Relaxed structures: P6/mmm YSi2(10-10) on P63/mmc TaS2(0001)

3 cells of YSi2(10-10) on 5 of TaS2(0001), with [1-213] along [1-100]; the film is strained by +1.5% and −2.9% in the plane and +1.6% along its normal. The learned potential PET-MAD placed the film on the substrate, for up to three pairs of terminations. DFT then relaxed up to 6 Å on each side of the interface, with the rest of the substrate held and the rest of the film rigid, and the same atoms of each slab alone.

The strained slab of P6/mmm YSi2(10-10) alone (24 Si and 12 Y atoms), relaxed in r2SCAN+rVV10:
36
Lattice="0 5.7538 0 -8.3049 -2.8769 0 0 0 25.92" pbc="T T F"
Si -7.208 1 6.565
Si -1.672 1 6.565
Si -4.44 3.876 6.565
Y -7.209 -1.877 7.704
Y -4.44 1 7.704
Y -1.672 3.877 7.704
Si -7.21 1.001 8.822
Si -1.673 1.001 8.822
Si -4.441 3.878 8.822
Si -3.054 -0.44 10.048
Si -5.823 2.436 10.048
Si -0.286 2.436 10.048
Y -5.824 -0.44 11.249
Y -3.055 2.436 11.249
Y -0.287 5.313 11.249
Si -3.056 -0.44 12.351
Si -5.824 2.437 12.351
Si -0.288 2.437 12.351
Si -7.208 0.997 13.57
Si -1.671 0.997 13.57
Si -4.44 3.874 13.57
Y -7.208 -1.88 14.674
Y -4.44 0.997 14.674
Y -1.671 3.874 14.674
Si -7.207 0.994 15.888
Si -1.67 0.994 15.888
Si -4.438 3.871 15.888
Si -3.062 -0.438 17.121
Si -5.83 2.439 17.121
Si -0.293 2.439 17.121
Y -5.827 -0.444 18.305
Y -3.058 2.433 18.305
Y -0.29 5.31 18.305
Si -3.059 -0.448 19.402
Si -5.828 2.429 19.402
Si -0.291 2.429 19.402
